Relaxed point defects in W4Te2Cu2O11 (I4/mmm)

Each is one defect in a periodic cell, named by the atoms that it adds and removes. Nearby atoms may have rearranged, and its site needn't be the most stable one. Unless it was free, the lattice is the bulk crystal's, which may come from another functional.

One O vacancy (Cu10O54Te10W20), relaxed in r2SCAN:
94
Lattice="7.5637 -3.7818 0 3.7818 7.5637 0 1.8909 -1.8909 21.2118" pbc="T T T"
W 3.78 0.002 1.847
W 7.568 0.002 1.848
W 3.781 3.789 1.843
W 7.569 3.789 1.842
O 3.784 -1.886 1.866
O 5.642 0.002 1.931
O 9.456 0.005 1.865
O 3.781 1.928 1.926
O 7.569 1.863 1.928
O 5.707 3.789 1.928
O 7.553 -1.939 1.971
O 1.841 0.017 1.975
O 9.509 3.773 1.966
O 3.797 5.729 1.972
W 7.565 -3.777 2.373
O 3.739 -0.012 3.893
O 7.587 -0.04 3.892
O 3.764 3.826 3.889
O 7.617 3.808 3.889
O 7.56 -3.776 4.137
W 3.769 0.009 5.661
W 7.563 -0.011 5.662
W 3.787 3.801 5.657
W 7.581 3.783 5.656
O 3.784 -1.886 5.906
O 5.679 0.009 5.883
O 9.459 0.003 5.91
O 3.785 1.892 5.889
O 7.567 1.901 5.877
O 5.673 3.783 5.878
O 7.564 -1.863 6.012
O 1.915 0.006 6.013
O 9.432 3.786 6.025
O 3.785 5.653 6.006
W 7.566 -3.778 6.137
Te 7.573 -3.788 8.838
Te 3.817 -0.035 8.844
Te 7.593 0.058 8.823
Te 3.776 3.762 8.85
Te 7.496 3.816 8.852
Cu 7.578 -1.84 10.545
Cu 3.827 -1.884 10.62
Cu 1.93 0.044 10.579
Cu 5.689 -0.003 10.578
Cu 9.449 0.015 10.59
Cu 3.786 1.885 10.582
Cu 7.547 1.903 10.594
Cu 11.307 1.856 10.594
Cu 5.657 3.74 10.628
Cu 9.409 3.784 10.551
Te 5.739 -1.917 12.32
Te 9.46 -1.861 12.322
Te 5.643 1.842 12.349
Te 9.419 1.935 12.328
Te 5.664 5.688 12.334
W 5.67 5.678 15.035
O 3.803 -1.886 15.147
O 9.451 -3.752 15.165
O 11.321 1.895 15.16
O 5.671 3.763 15.159
O 7.562 -1.884 15.293
O 5.669 -0.001 15.295
O 9.45 0.009 15.283
O 3.777 1.897 15.261
O 7.557 1.892 15.288
O 9.451 3.786 15.267
W 5.656 -1.883 15.516
W 9.449 -1.901 15.514
W 5.673 1.912 15.509
W 9.466 1.892 15.511
O 5.676 5.676 17.035
O 5.62 -1.907 17.283
O 9.471 -1.927 17.282
O 5.649 1.941 17.28
O 9.495 1.912 17.279
W 5.67 5.677 18.799
O 9.438 -3.829 19.201
O 3.726 -1.873 19.205
O 7.528 -1.89 19.243
O 5.667 0.037 19.244
O 9.455 -0.028 19.246
O 7.593 1.898 19.241
O 11.395 1.882 19.196
O 5.683 3.838 19.202
W 5.667 -1.889 19.33
W 9.455 -1.89 19.329
O 3.779 1.895 19.307
W 5.667 1.898 19.324
W 9.455 1.898 19.325
O 9.452 3.786 19.306
O 5.635 -1.851 21.194
O 9.417 -1.926 21.193
O 5.709 1.935 21.19
O 9.492 1.86 21.19
